Relaxed structures from a DFT study of GaAs (F-43m); under a constant hydrostatic pressure of 4 GPa, in shear on (111) along [11-2]

They can include metastable forms, forms that only their symmetry keeps from distorting, and reference structures, such as a clean host or a free molecule. Many lattices were held, and may come from another functional.

The crystal (GaAs), relaxed in r2SCAN with the lattice free, under a hydrostatic pressure of 4 GPa:
{"group": "F-43m", "cell": {"a": 5.577}, "sites": [["As", "4d", 0.25, 0.25, 0.75], ["Ga", "4a", 0, 0, 0]]}

The crystal (GaAs), relaxed in r2SCAN with its shear strain held at 1.4% and its other strains free, under a hydrostatic pressure of 4 GPa:
{"group": "Cm", "cell": {"a": 6.801, "b": 3.95, "c": 3.968, "beta": 125.54}, "sites": [["As", "2a", 0.2503, 0.5, 0.2505], ["Ga", "2a", 0.4997, 0.5, 0.9995]]}

The crystal (GaAs), relaxed in r2SCAN with its shear strain held at 3.5% and its other strains free, under a hydrostatic pressure of 4 GPa:
{"group": "Cm", "cell": {"a": 6.757, "b": 3.963, "c": 4.003, "beta": 125.99}, "sites": [["As", "2a", 0.2508, 0.5, 0.2514], ["Ga", "2a", 0.4992, 0.5, 0.9986]]}

The crystal (GaAs), relaxed in r2SCAN with its shear strain held at 7% and its other strains free, under a hydrostatic pressure of 4 GPa:
{"group": "Cm", "cell": {"a": 6.691, "b": 3.983, "c": 4.064, "beta": 126.84}, "sites": [["As", "2a", 0.2517, 0.5, 0.2526], ["Ga", "2a", 0.4983, 0.5, 0.9974]]}

The crystal (GaAs), relaxed in r2SCAN with its shear strain held at 10.5% and its other strains free, under a hydrostatic pressure of 4 GPa:
{"group": "Cm", "cell": {"a": 6.631, "b": 4.005, "c": 4.124, "beta": 127.78}, "sites": [["As", "2a", 0.2525, 0.5, 0.2536], ["Ga", "2a", 0.4975, 0.5, 0.9964]]}

The crystal (GaAs), relaxed in r2SCAN with its shear strain held at 14% and its other strains free, under a hydrostatic pressure of 4 GPa:
{"group": "Cm", "cell": {"a": 6.58, "b": 4.026, "c": 4.186, "beta": 128.8}, "sites": [["As", "2a", 0.2535, 0.5, 0.2546], ["Ga", "2a", 0.4965, 0.5, 0.9954]]}

The crystal (GaAs), relaxed in r2SCAN with its shear strain held at 17.5% and its other strains free, under a hydrostatic pressure of 4 GPa:
{"group": "Cm", "cell": {"a": 6.534, "b": 4.049, "c": 4.247, "beta": 129.88}, "sites": [["As", "2a", 0.2545, 0.5, 0.2554], ["Ga", "2a", 0.4955, 0.5, 0.9946]]}

The crystal (GaAs), relaxed in r2SCAN with its shear strain held at 21% and its other strains free, under a hydrostatic pressure of 4 GPa:
{"group": "Cm", "cell": {"a": 6.493, "b": 4.07, "c": 4.307, "beta": 131.01}, "sites": [["As", "2a", 0.2556, 0.5, 0.2564], ["Ga", "2a", 0.4944, 0.5, 0.9936]]}

The crystal (GaAs), relaxed in r2SCAN with its shear strain held at 24.5% and its other strains free, under a hydrostatic pressure of 4 GPa:
{"group": "Cm", "cell": {"a": 6.459, "b": 4.089, "c": 4.369, "beta": 132.16}, "sites": [["As", "2a", 0.2571, 0.5, 0.2576], ["Ga", "2a", 0.4929, 0.5, 0.9924]]}

The crystal (GaAs), relaxed in r2SCAN with its shear strain held at 28% and its other strains free, under a hydrostatic pressure of 4 GPa:
{"group": "Cm", "cell": {"a": 6.424, "b": 4.109, "c": 4.428, "beta": 133.31}, "sites": [["As", "2a", 0.2589, 0.5, 0.2592], ["Ga", "2a", 0.4911, 0.5, 0.9908]]}

The crystal (GaAs), relaxed in r2SCAN with its shear strain held at 35% and its other strains free, under a hydrostatic pressure of 4 GPa:
{"group": "Cm", "cell": {"a": 6.351, "b": 4.147, "c": 4.447, "beta": 134.33}, "sites": [["As", "2a", 0.4999, 0, 0.7368], ["Ga", "2a", 0.0001, 0, 0.0132]]}

The crystal (GaAs), relaxed in r2SCAN with its shear strain held at 38.5% and its other strains free, under a hydrostatic pressure of 4 GPa:
{"group": "Cm", "cell": {"a": 6.308, "b": 4.159, "c": 4.339, "beta": 133.11}, "sites": [["As", "2a", 0.4994, 0, 0.7334], ["Ga", "2a", 0.0006, 0, 0.0166]]}

The crystal (GaAs), relaxed in r2SCAN with its shear strain held at 31.5% and its other strains free, under a hydrostatic pressure of 4 GPa:
{"group": "Cm", "cell": {"a": 6.392, "b": 4.128, "c": 4.486, "beta": 134.48}, "sites": [["As", "2a", 0.2608, 0.5, 0.261], ["Ga", "2a", 0.4892, 0.5, 0.989]]}

The crystal (GaAs), relaxed in PBEsol with the lattice free, under a hydrostatic pressure of 4 GPa:
{"group": "F-43m", "cell": {"a": 5.566}, "sites": [["As", "4d", 0.25, 0.25, 0.75], ["Ga", "4a", 0, 0, 0]]}

The crystal (GaAs), relaxed in PBEsol with its shear strain held at 1.4% and its other strains free, under a hydrostatic pressure of 4 GPa:
{"group": "Cm", "cell": {"a": 6.786, "b": 3.943, "c": 3.959, "beta": 125.54}, "sites": [["As", "2a", 0.2503, 0.5, 0.2506], ["Ga", "2a", 0.4997, 0.5, 0.9994]]}

The crystal (GaAs), relaxed in PBEsol with its shear strain held at 3.5% and its other strains free, under a hydrostatic pressure of 4 GPa:
{"group": "Cm", "cell": {"a": 6.742, "b": 3.955, "c": 3.995, "beta": 126.0}, "sites": [["As", "2a", 0.2508, 0.5, 0.2515], ["Ga", "2a", 0.4992, 0.5, 0.9985]]}

The crystal (GaAs), relaxed in PBEsol with its shear strain held at 7% and its other strains free, under a hydrostatic pressure of 4 GPa:
{"group": "Cm", "cell": {"a": 6.677, "b": 3.976, "c": 4.055, "beta": 126.86}, "sites": [["As", "2a", 0.2517, 0.5, 0.2527], ["Ga", "2a", 0.4983, 0.5, 0.9973]]}

The crystal (GaAs), relaxed in PBEsol with its shear strain held at 10.5% and its other strains free, under a hydrostatic pressure of 4 GPa:
{"group": "Cm", "cell": {"a": 6.618, "b": 3.997, "c": 4.115, "beta": 127.8}, "sites": [["As", "2a", 0.2526, 0.5, 0.2538], ["Ga", "2a", 0.4974, 0.5, 0.9962]]}

The crystal (GaAs), relaxed in PBEsol with its shear strain held at 14% and its other strains free, under a hydrostatic pressure of 4 GPa:
{"group": "Cm", "cell": {"a": 6.565, "b": 4.02, "c": 4.175, "beta": 128.84}, "sites": [["As", "2a", 0.2536, 0.5, 0.2546], ["Ga", "2a", 0.4964, 0.5, 0.9954]]}

The crystal (GaAs), relaxed in PBEsol with its shear strain held at 17.5% and its other strains free, under a hydrostatic pressure of 4 GPa:
{"group": "Cm", "cell": {"a": 6.517, "b": 4.042, "c": 4.235, "beta": 129.91}, "sites": [["As", "2a", 0.2548, 0.5, 0.2557], ["Ga", "2a", 0.4952, 0.5, 0.9943]]}

The crystal (GaAs), relaxed in PBEsol with its shear strain held at 21% and its other strains free, under a hydrostatic pressure of 4 GPa:
{"group": "Cm", "cell": {"a": 6.473, "b": 4.063, "c": 4.294, "beta": 131.03}, "sites": [["As", "2a", 0.2562, 0.5, 0.257], ["Ga", "2a", 0.4938, 0.5, 0.993]]}

The crystal (GaAs), relaxed in PBEsol with its shear strain held at 28% and its other strains free, under a hydrostatic pressure of 4 GPa:
{"group": "Cm", "cell": {"a": 6.397, "b": 4.102, "c": 4.41, "beta": 133.34}, "sites": [["As", "2a", 0.2599, 0.5, 0.2603], ["Ga", "2a", 0.4901, 0.5, 0.9897]]}

The crystal (GaAs), relaxed in PBEsol with its shear strain held at 31.5% and its other strains free, under a hydrostatic pressure of 4 GPa:
{"group": "Cm", "cell": {"a": 6.364, "b": 4.119, "c": 4.467, "beta": 134.52}, "sites": [["As", "2a", 0.2622, 0.5, 0.2623], ["Ga", "2a", 0.4878, 0.5, 0.9877]]}

The crystal (GaAs), relaxed in PBEsol with its shear strain held at 24.5% and its other strains free, under a hydrostatic pressure of 4 GPa:
{"group": "Cm", "cell": {"a": 6.433, "b": 4.083, "c": 4.352, "beta": 132.18}, "sites": [["As", "2a", 0.2579, 0.5, 0.2585], ["Ga", "2a", 0.4921, 0.5, 0.9915]]}

The crystal (GaAs), relaxed in RPBE with the lattice free, under a hydrostatic pressure of 4 GPa:
{"group": "F-43m", "cell": {"a": 5.686}, "sites": [["As", "4d", 0.25, 0.25, 0.75], ["Ga", "4a", 0, 0, 0]]}

The crystal (GaAs), relaxed in RPBE with its shear strain held at 1.4% and its other strains free, under a hydrostatic pressure of 4 GPa:
{"group": "Cm", "cell": {"a": 6.933, "b": 4.028, "c": 4.045, "beta": 125.54}, "sites": [["As", "2a", 0.2503, 0.5, 0.2506], ["Ga", "2a", 0.4997, 0.5, 0.9994]]}

The crystal (GaAs), relaxed in RPBE with its shear strain held at 3.5% and its other strains free, under a hydrostatic pressure of 4 GPa:
{"group": "Cm", "cell": {"a": 6.888, "b": 4.04, "c": 4.081, "beta": 125.99}, "sites": [["As", "2a", 0.2508, 0.5, 0.2514], ["Ga", "2a", 0.4992, 0.5, 0.9986]]}

The crystal (GaAs), relaxed in RPBE with its shear strain held at 7% and its other strains free, under a hydrostatic pressure of 4 GPa:
{"group": "Cm", "cell": {"a": 6.821, "b": 4.06, "c": 4.143, "beta": 126.83}, "sites": [["As", "2a", 0.2516, 0.5, 0.2525], ["Ga", "2a", 0.4984, 0.5, 0.9975]]}

The crystal (GaAs), relaxed in RPBE with its shear strain held at 10.5% and its other strains free, under a hydrostatic pressure of 4 GPa:
{"group": "Cm", "cell": {"a": 6.762, "b": 4.081, "c": 4.206, "beta": 127.78}, "sites": [["As", "2a", 0.2524, 0.5, 0.2535], ["Ga", "2a", 0.4976, 0.5, 0.9965]]}

The crystal (GaAs), relaxed in RPBE with its shear strain held at 14% and its other strains free, under a hydrostatic pressure of 4 GPa:
{"group": "Cm", "cell": {"a": 6.711, "b": 4.102, "c": 4.269, "beta": 128.79}, "sites": [["As", "2a", 0.2534, 0.5, 0.2545], ["Ga", "2a", 0.4966, 0.5, 0.9955]]}

The crystal (GaAs), relaxed in RPBE with its shear strain held at 17.5% and its other strains free, under a hydrostatic pressure of 4 GPa:
{"group": "Cm", "cell": {"a": 6.664, "b": 4.124, "c": 4.332, "beta": 129.87}, "sites": [["As", "2a", 0.2545, 0.5, 0.2554], ["Ga", "2a", 0.4955, 0.5, 0.9946]]}

The crystal (GaAs), relaxed in RPBE with its shear strain held at 21% and its other strains free, under a hydrostatic pressure of 4 GPa:
{"group": "Cm", "cell": {"a": 6.624, "b": 4.145, "c": 4.394, "beta": 130.98}, "sites": [["As", "2a", 0.2557, 0.5, 0.2564], ["Ga", "2a", 0.4943, 0.5, 0.9936]]}

The crystal (GaAs), relaxed in RPBE with its shear strain held at 24.5% and its other strains free, under a hydrostatic pressure of 4 GPa:
{"group": "Cm", "cell": {"a": 6.587, "b": 4.166, "c": 4.457, "beta": 132.12}, "sites": [["As", "2a", 0.2571, 0.5, 0.2577], ["Ga", "2a", 0.4929, 0.5, 0.9923]]}

The crystal (GaAs), relaxed in RPBE with its shear strain held at 31.5% and its other strains free, under a hydrostatic pressure of 4 GPa:
{"group": "Cm", "cell": {"a": 6.522, "b": 4.204, "c": 4.576, "beta": 134.47}, "sites": [["As", "2a", 0.261, 0.5, 0.2612], ["Ga", "2a", 0.489, 0.5, 0.9888]]}

The crystal (GaAs), relaxed in RPBE with its shear strain held at 35% and its other strains free, under a hydrostatic pressure of 4 GPa:
{"group": "Cm", "cell": {"a": 6.483, "b": 4.218, "c": 4.54, "beta": 134.34}, "sites": [["As", "2a", 0.4999, 0, 0.7362], ["Ga", "2a", 0.0001, 0, 0.0138]]}

The crystal (GaAs), relaxed in RPBE with its shear strain held at 28% and its other strains free, under a hydrostatic pressure of 4 GPa:
{"group": "Cm", "cell": {"a": 6.553, "b": 4.186, "c": 4.517, "beta": 133.29}, "sites": [["As", "2a", 0.2589, 0.5, 0.2593], ["Ga", "2a", 0.4911, 0.5, 0.9907]]}
